Relaxed structures from a DFT study of EtOH adsorbed on bare RuO2(110)

They can include metastable forms and reference structures, such as a clean host or a free molecule. Learned potentials proposed many of the starting structures, and made any amorphous part.

A slab (C2H6O73Ru36, net moment 10.1 μB), relaxed in r2SCAN+rVV10 with the first 36 atoms held:
117
Lattice="11.253 0 0 -4.1649 10.4539 0 0 0 30" pbc="T T F"
O 0 0 5
O 8.683 1.742 5
O 6.114 3.484 5
O 3.544 5.227 5
O 0.975 6.969 5
O -1.594 8.711 5
O 2.367 0.725 6.229
Ru 4.341 0.871 6.229
Ru 9.967 0.871 6.229
O 6.316 1.017 6.229
O -0.202 2.467 6.229
Ru 1.772 2.613 6.229
Ru 7.398 2.613 6.229
O 3.747 2.759 6.229
O 8.481 4.21 6.229
Ru -0.797 4.356 6.229
Ru 4.829 4.356 6.229
O 1.177 4.501 6.229
O 5.911 5.952 6.229
Ru 2.26 6.098 6.229
Ru 7.886 6.098 6.229
O -1.392 6.244 6.229
O 3.342 7.694 6.229
Ru -0.31 7.84 6.229
Ru 5.316 7.84 6.229
O 7.29 7.986 6.229
O 0.773 9.436 6.229
Ru -2.879 9.582 6.229
Ru 2.747 9.582 6.229
O 4.721 9.728 6.229
O 0 0 7.457
O 8.683 1.742 7.457
O 6.114 3.484 7.457
O 3.544 5.227 7.457
O 0.975 6.969 7.457
O -1.594 8.711 7.457
O 4.343 0.874 8.101
O 1.777 2.616 8.1
O -0.793 4.358 8.102
O 7.887 6.103 8.104
O 5.319 7.844 8.106
O 2.747 9.587 8.101
Ru 5.628 0.004 9.325
Ru 3.059 1.745 9.327
Ru 0.491 3.485 9.322
Ru 9.166 5.234 9.327
Ru 6.607 6.968 9.334
Ru 4.033 8.713 9.326
Ru 0.002 0.004 9.413
O 1.977 0.149 9.377
O 6.711 1.599 9.38
Ru 8.685 1.746 9.414
O -0.594 1.891 9.371
O 4.141 3.341 9.384
Ru 6.117 3.486 9.416
O 8.09 3.633 9.37
O 1.571 5.084 9.383
Ru 3.546 5.23 9.415
O 5.52 5.374 9.375
O -0.999 6.827 9.383
Ru 0.976 6.973 9.414
O 2.95 7.118 9.374
O 7.687 8.567 9.387
Ru -1.59 8.716 9.416
O 0.383 8.861 9.374
O 5.115 10.311 9.383
O 4.343 0.873 10.57
O 1.774 2.613 10.57
O -0.798 4.353 10.555
O 7.883 6.075 10.576
O 5.305 7.844 10.564
O 2.746 9.585 10.566
O 0.009 0.031 11.34
O 8.69 1.758 11.343
O 6.123 3.486 11.342
O 3.549 5.237 11.342
O 0.987 6.988 11.345
O -1.57 8.731 11.344
Ru 4.349 0.883 12.42
Ru 1.781 2.619 12.422
Ru -0.786 4.363 12.404
Ru 5.325 7.848 12.424
Ru 2.748 9.595 12.418
Ru 7.9 6.118 12.461
O 7.284 7.997 12.485
O 2.39 0.746 12.639
O 6.31 1.014 12.622
O -0.183 2.495 12.628
O 3.744 2.753 12.621
O 8.511 4.24 12.618
Ru 4.843 4.371 12.648
O 1.176 4.49 12.61
O 5.936 5.974 12.561
O -1.377 6.23 12.552
O 3.353 7.727 12.612
O 0.784 9.467 12.647
Ru -2.882 9.59 12.628
O 4.707 9.724 12.599
Ru 9.965 0.883 12.662
Ru 7.413 2.631 12.667
Ru 2.269 6.11 12.662
Ru -0.3 7.838 12.658
O 8.685 1.75 13.788
O 6.133 3.514 13.78
O 3.568 5.253 13.776
O 0.975 6.967 13.781
O -1.649 8.638 13.792
O 7.079 10.443 13.764
H 5.161 7.277 14.484
O 8.058 6.444 14.568
H -2.674 7.283 14.588
H 6.39 8.55 14.953
C 5.924 7.6 15.222
H 6.472 5.505 15.402
C 6.931 6.49 15.479
H 5.331 7.769 16.124
H 7.355 6.602 16.479

A slab (C2H6O73Ru36, net moment 10.1 μB), relaxed in r2SCAN+rVV10 with the first 36 atoms held:
117
Lattice="11.253 0 0 -4.1649 10.4539 0 0 0 30" pbc="T T F"
O 0 0 5
O 8.683 1.742 5
O 6.114 3.484 5
O 3.544 5.227 5
O 0.975 6.969 5
O -1.594 8.711 5
O 2.367 0.725 6.229
Ru 4.341 0.871 6.229
Ru 9.967 0.871 6.229
O 6.316 1.017 6.229
O -0.202 2.467 6.229
Ru 1.772 2.613 6.229
Ru 7.398 2.613 6.229
O 3.747 2.759 6.229
O 8.481 4.21 6.229
Ru -0.797 4.356 6.229
Ru 4.829 4.356 6.229
O 1.177 4.501 6.229
O 5.911 5.952 6.229
Ru 2.26 6.098 6.229
Ru 7.886 6.098 6.229
O -1.392 6.244 6.229
O 3.342 7.694 6.229
Ru -0.31 7.84 6.229
Ru 5.316 7.84 6.229
O 7.29 7.986 6.229
O 0.773 9.436 6.229
Ru -2.879 9.582 6.229
Ru 2.747 9.582 6.229
O 4.721 9.728 6.229
O 0 0 7.457
O 8.683 1.742 7.457
O 6.114 3.484 7.457
O 3.544 5.227 7.457
O 0.975 6.969 7.457
O -1.594 8.711 7.457
O 4.339 0.867 8.101
O 1.772 2.608 8.1
O -0.799 4.35 8.102
O 7.882 6.095 8.104
O 5.313 7.835 8.106
O 2.743 9.58 8.101
Ru 3.055 1.738 9.327
Ru 0.487 3.48 9.322
Ru 9.162 5.228 9.328
Ru 6.604 6.964 9.334
Ru 4.03 8.709 9.326
Ru 1.458 10.45 9.325
O 1.972 0.142 9.384
O 6.707 1.591 9.374
Ru 8.681 1.738 9.414
O -0.598 1.885 9.383
O 4.136 3.335 9.377
Ru 6.111 3.478 9.416
O 8.085 3.628 9.383
O 1.567 5.077 9.371
Ru 3.541 5.223 9.414
O 5.518 5.368 9.388
O -1.002 6.82 9.37
Ru 0.971 6.965 9.414
O 2.946 7.112 9.383
O 7.682 8.563 9.375
Ru -1.596 8.707 9.416
O 0.378 8.853 9.381
O 5.112 10.305 9.373
Ru 7.086 10.45 9.415
O 4.34 0.868 10.57
O 1.773 2.611 10.57
O -0.795 4.356 10.555
O 7.905 6.109 10.577
O 5.309 7.848 10.564
O 2.744 9.581 10.566
O 8.67 1.721 11.345
O 6.104 3.452 11.344
O 3.519 5.205 11.34
O 0.961 6.956 11.343
O -1.594 8.7 11.342
O 7.08 10.443 11.342
Ru 4.333 0.858 12.42
Ru 1.769 2.601 12.422
Ru -0.801 4.34 12.404
Ru 5.312 7.827 12.423
Ru 2.735 9.575 12.418
O 8.5 4.198 12.55
O 5.898 5.953 12.489
Ru 7.872 6.075 12.462
O 2.372 0.728 12.621
O 6.292 0.993 12.647
O -0.193 2.471 12.61
O 3.735 2.729 12.64
Ru 4.821 4.353 12.629
O 1.158 4.472 12.628
O -1.41 6.203 12.617
O 3.341 7.707 12.599
O 7.278 7.953 12.565
O 0.773 9.442 12.622
Ru -2.89 9.562 12.649
O 4.694 9.704 12.614
Ru 9.961 0.855 12.663
Ru 7.404 2.603 12.657
Ru 2.246 6.094 12.663
Ru -0.322 7.819 12.667
O 8.686 1.741 13.78
O 6.162 3.56 13.792
O 3.55 5.237 13.765
O 0.968 6.963 13.787
O -1.616 8.681 13.781
O 7.074 10.421 13.777
H 5.778 8.166 14.502
H 7.047 5.006 14.588
O 7.635 5.8 14.568
H 5.065 6.555 14.987
C 5.774 7.344 15.245
H 7.923 7.62 15.404
C 7.182 6.826 15.487
H 5.408 7.834 16.15
H 7.248 6.388 16.485

A slab (C2H6O73Ru36, net moment 10.1 μB), relaxed in r2SCAN+rVV10 with the first 36 atoms held:
117
Lattice="11.253 0 0 -4.1649 10.4539 0 0 0 30" pbc="T T F"
O 0 0 5
O 8.683 1.742 5
O 6.114 3.484 5
O 3.544 5.227 5
O 0.975 6.969 5
O -1.594 8.711 5
O 2.367 0.725 6.229
Ru 4.341 0.871 6.229
Ru 9.967 0.871 6.229
O 6.316 1.017 6.229
O -0.202 2.467 6.229
Ru 1.772 2.613 6.229
Ru 7.398 2.613 6.229
O 3.747 2.759 6.229
O 8.481 4.21 6.229
Ru -0.797 4.356 6.229
Ru 4.829 4.356 6.229
O 1.177 4.501 6.229
O 5.911 5.952 6.229
Ru 2.26 6.098 6.229
Ru 7.886 6.098 6.229
O -1.392 6.244 6.229
O 3.342 7.694 6.229
Ru -0.31 7.84 6.229
Ru 5.316 7.84 6.229
O 7.29 7.986 6.229
O 0.773 9.436 6.229
Ru -2.879 9.582 6.229
Ru 2.747 9.582 6.229
O 4.721 9.728 6.229
O 0 0 7.457
O 8.683 1.742 7.457
O 6.114 3.484 7.457
O 3.544 5.227 7.457
O 0.975 6.969 7.457
O -1.594 8.711 7.457
O 4.338 0.865 8.101
O 1.768 2.606 8.102
O -0.804 4.352 8.1
O 7.883 6.093 8.101
O 5.315 7.834 8.1
O 2.744 9.577 8.103
Ru 5.616 0.001 9.33
Ru 3.064 1.733 9.33
Ru 0.483 3.482 9.319
Ru 9.167 5.222 9.327
Ru 6.598 6.964 9.327
Ru 4.031 8.707 9.322
O 1.974 0.14 9.388
O 6.706 1.593 9.371
Ru 8.679 1.737 9.416
O -0.599 1.884 9.384
O 4.138 3.335 9.371
Ru 6.111 3.479 9.418
O 8.086 3.626 9.385
O 1.567 5.077 9.37
Ru 3.541 5.221 9.416
O 5.516 5.368 9.385
O -1.002 6.817 9.375
Ru 0.972 6.964 9.414
O 2.946 7.11 9.385
O 7.68 8.56 9.375
Ru -1.599 8.704 9.418
O 0.375 8.854 9.388
O 5.112 10.303 9.372
Ru 7.085 10.449 9.414
O 1.773 2.619 10.547
O 4.357 0.891 10.583
O -0.801 4.355 10.568
O 7.884 6.095 10.569
O 5.317 7.837 10.57
O 2.75 9.584 10.554
O 8.668 1.724 11.345
O 6.103 3.467 11.345
O 3.533 5.208 11.343
O 0.962 6.939 11.343
O -1.612 8.682 11.346
O 7.066 10.429 11.343
Ru 1.758 2.604 12.395
Ru -0.812 4.346 12.421
Ru 7.875 6.082 12.42
Ru 5.312 7.825 12.422
Ru 2.743 9.565 12.402
O 2.346 0.733 12.516
Ru 4.325 0.844 12.472
O 0.79 9.419 12.536
O 6.296 0.972 12.62
O -0.204 2.477 12.597
O 3.713 2.725 12.611
O 8.477 4.213 12.617
O 1.153 4.469 12.628
O 5.915 5.951 12.616
O -1.419 6.218 12.643
O 3.35 7.696 12.603
Ru -0.306 7.824 12.647
O 7.277 7.953 12.645
Ru -2.892 9.579 12.642
O 4.702 9.695 12.631
Ru 9.955 0.862 12.665
Ru 7.382 2.589 12.666
Ru 4.814 4.333 12.661
Ru 2.256 6.08 12.666
O 0.006 0.011 13.773
O 8.676 1.735 13.784
O 6.09 3.453 13.784
O 3.538 5.209 13.784
O 0.979 6.966 13.774
O -1.546 8.781 13.795
H -0.591 10.107 14.524
O 4.107 0.493 14.566
H 2.436 1.685 14.919
C 3.403 1.452 15.389
H 4.023 2.348 15.385
H -1.581 10.434 16.73
C 3.194 0.886 16.77
H 4.149 0.649 17.238
H 2.672 1.616 17.39

A slab (C2H6O73Ru36, net moment 4.5 μB), relaxed in rev-vdW-DF2 with the first 36 atoms held:
117
Lattice="11.316 0 0 -4.1882 10.5124 0 0 0 30.168" pbc="T T F"
O 0 0 5.028
O 8.732 1.752 5.028
O 6.148 3.503 5.028
O 3.564 5.256 5.028
O 0.981 7.008 5.028
O -1.603 8.76 5.028
O 2.38 0.729 6.264
Ru 4.365 0.876 6.264
Ru 10.023 0.876 6.264
O 6.351 1.023 6.264
O -0.203 2.481 6.264
Ru 1.782 2.628 6.264
Ru 7.439 2.628 6.264
O 3.768 2.775 6.264
O 8.528 4.234 6.264
Ru -0.802 4.38 6.264
Ru 4.856 4.38 6.264
O 1.184 4.526 6.264
O 5.944 5.985 6.264
Ru 2.273 6.132 6.264
Ru 7.93 6.132 6.264
O -1.4 6.279 6.264
O 3.361 7.737 6.264
Ru -0.312 7.884 6.264
Ru 5.346 7.884 6.264
O 7.331 8.031 6.264
O 0.777 9.489 6.264
Ru -2.895 9.636 6.264
Ru 2.762 9.636 6.264
O 4.747 9.783 6.264
O 0 0 7.499
O 8.732 1.752 7.499
O 6.148 3.503 7.499
O 3.564 5.256 7.499
O 0.981 7.008 7.499
O -1.603 8.76 7.499
O 4.361 0.87 8.158
O 1.778 2.62 8.158
O -0.801 4.374 8.159
O 7.926 6.129 8.159
O 5.341 7.881 8.162
O 2.756 9.629 8.159
O 1.976 0.134 9.438
O 6.748 1.605 9.419
Ru 3.07 1.747 9.376
O -0.61 1.888 9.439
O 4.164 3.358 9.422
Ru 0.491 3.498 9.372
Ru 6.146 3.497 9.444
O 8.127 3.64 9.431
O 1.584 5.11 9.423
Ru 9.215 5.257 9.373
O 5.545 5.393 9.434
O -1.002 6.865 9.421
Ru 6.642 7.004 9.377
O 2.959 7.14 9.439
O 7.729 8.619 9.424
Ru 4.05 8.757 9.374
O 0.374 8.893 9.435
O 5.142 10.37 9.424
Ru 1.466 10.507 9.373
Ru 8.727 1.748 9.464
Ru 3.563 5.25 9.462
Ru 0.978 7.001 9.455
Ru -1.605 8.755 9.46
Ru 7.123 10.509 9.454
O 4.36 0.867 10.602
O 1.784 2.623 10.608
O -0.801 4.38 10.59
O 7.951 6.148 10.608
O 5.337 7.889 10.598
O 2.757 9.635 10.605
O 8.718 1.718 11.4
O 6.136 3.467 11.37
O 3.531 5.231 11.397
O 0.965 6.983 11.391
O -1.61 8.739 11.392
O 7.106 10.496 11.389
Ru 4.348 0.848 12.474
Ru 1.773 2.603 12.488
Ru -0.819 4.352 12.464
O 5.934 5.967 12.502
Ru 7.907 6.097 12.515
Ru 5.337 7.852 12.482
Ru 2.743 9.617 12.485
O 2.375 0.725 12.63
O -0.199 2.482 12.619
O 3.756 2.727 12.648
O 8.531 4.22 12.553
O 1.151 4.478 12.645
O -1.429 6.219 12.64
O 3.361 7.742 12.613
O 7.306 7.984 12.599
O 0.777 9.484 12.632
O 4.71 9.736 12.641
Ru 10.006 0.849 12.698
O 6.312 0.99 12.654
Ru 7.393 2.632 12.699
Ru 4.876 4.337 12.68
Ru 2.261 6.11 12.695
Ru -0.328 7.846 12.704
Ru -2.924 9.608 12.691
O 8.71 1.748 13.75
O 3.577 5.238 13.758
O 0.979 6.995 13.809
O -1.633 8.722 13.784
O 7.106 10.481 13.819
O 6.221 3.624 13.937
H 5.788 8.119 14.541
H 7.059 4.947 14.606
O 7.656 5.77 14.617
H 5.057 6.513 15.071
C 5.781 7.305 15.31
H 7.937 7.579 15.508
C 7.19 6.776 15.554
H 5.424 7.827 16.212
H 7.237 6.311 16.552

A slab (C2H6O73Ru36, net moment 7.8 μB), relaxed in vdW-DF2 with the first 36 atoms held:
117
Lattice="11.6063 0 0 -4.2956 10.7821 0 0 0 30.942" pbc="T T F"
O 0 0 5.157
O 8.956 1.797 5.157
O 6.306 3.593 5.157
O 3.655 5.391 5.157
O 1.006 7.188 5.157
O -1.644 8.985 5.157
O 2.441 0.748 6.425
Ru 4.477 0.898 6.425
Ru 10.28 0.898 6.425
O 6.514 1.049 6.425
O -0.208 2.545 6.425
Ru 1.828 2.695 6.425
Ru 7.63 2.695 6.425
O 3.865 2.846 6.425
O 8.747 4.342 6.425
Ru -0.822 4.493 6.425
Ru 4.981 4.493 6.425
O 1.214 4.642 6.425
O 6.097 6.139 6.425
Ru 2.331 6.29 6.425
Ru 8.134 6.29 6.425
O -1.436 6.44 6.425
O 3.447 7.936 6.425
Ru -0.32 8.086 6.425
Ru 5.483 8.086 6.425
O 7.519 8.237 6.425
O 0.797 9.732 6.425
Ru -2.969 9.883 6.425
Ru 2.833 9.883 6.425
O 4.869 10.034 6.425
O 0 0 7.691
O 8.956 1.797 7.691
O 6.306 3.593 7.691
O 3.655 5.391 7.691
O 1.006 7.188 7.691
O -1.644 8.985 7.691
O 4.476 0.896 8.368
O 1.828 2.692 8.368
O -0.824 4.489 8.37
O 8.132 6.287 8.37
O 5.482 8.083 8.37
O 2.83 9.882 8.367
Ru 3.152 1.795 9.621
Ru 0.504 3.592 9.615
Ru 9.451 5.395 9.624
Ru 6.816 7.183 9.624
Ru 4.156 8.985 9.615
Ru 1.506 10.781 9.62
O 2.033 0.144 9.677
O 6.922 1.648 9.67
Ru 8.955 1.795 9.701
O -0.617 1.941 9.675
O 4.271 3.446 9.671
Ru 6.304 3.59 9.702
O 8.337 3.739 9.678
O 1.622 5.243 9.667
Ru 3.654 5.389 9.701
O 5.69 5.534 9.679
O -1.029 7.041 9.668
Ru 1.004 7.186 9.7
O 3.037 7.332 9.675
O 7.928 8.838 9.668
Ru -1.645 8.983 9.701
O 0.388 9.129 9.676
O 5.276 10.635 9.666
Ru 7.31 10.78 9.7
O 4.477 0.897 10.889
O 1.83 2.694 10.889
O -0.819 4.495 10.874
O 8.148 6.303 10.902
O 5.481 8.094 10.872
O 2.831 9.885 10.887
O 8.95 1.777 11.679
O 6.296 3.573 11.683
O 3.638 5.377 11.679
O 0.997 7.176 11.681
O -1.648 8.974 11.68
O 7.303 10.772 11.68
Ru 4.472 0.888 12.806
Ru 1.825 2.684 12.81
Ru -0.827 4.479 12.788
Ru 5.477 8.074 12.787
Ru 2.823 9.876 12.808
O 8.77 4.336 12.91
O 6.09 6.151 12.889
Ru 8.123 6.267 12.855
O 2.452 0.759 12.975
Ru 10.276 0.885 13.033
O 6.489 1.022 12.991
O -0.197 2.559 12.963
Ru 7.631 2.688 13.029
O 3.851 2.813 12.989
Ru 4.977 4.488 13.02
O 1.191 4.608 12.982
Ru 2.323 6.283 13.034
O -1.454 6.394 12.971
O 3.455 7.953 12.956
Ru -0.332 8.068 13.039
O 7.495 8.203 12.953
O 0.804 9.747 12.977
Ru -2.98 9.866 13.029
O 4.843 10 12.975
O 8.954 1.794 14.15
O 3.664 5.397 14.15
O 6.353 3.664 14.192
O 1.002 7.186 14.158
O -1.665 8.957 14.166
O 7.305 10.764 14.157
H 7.375 5.177 15.129
O 7.977 5.955 15.05
H 5.989 8.095 15.168
H 8.338 7.8 15.861
H 5.488 6.603 16.01
C 6.184 7.443 16.031
C 7.643 6.987 16.065
H 5.976 8.046 16.918
H 7.885 6.543 17.032
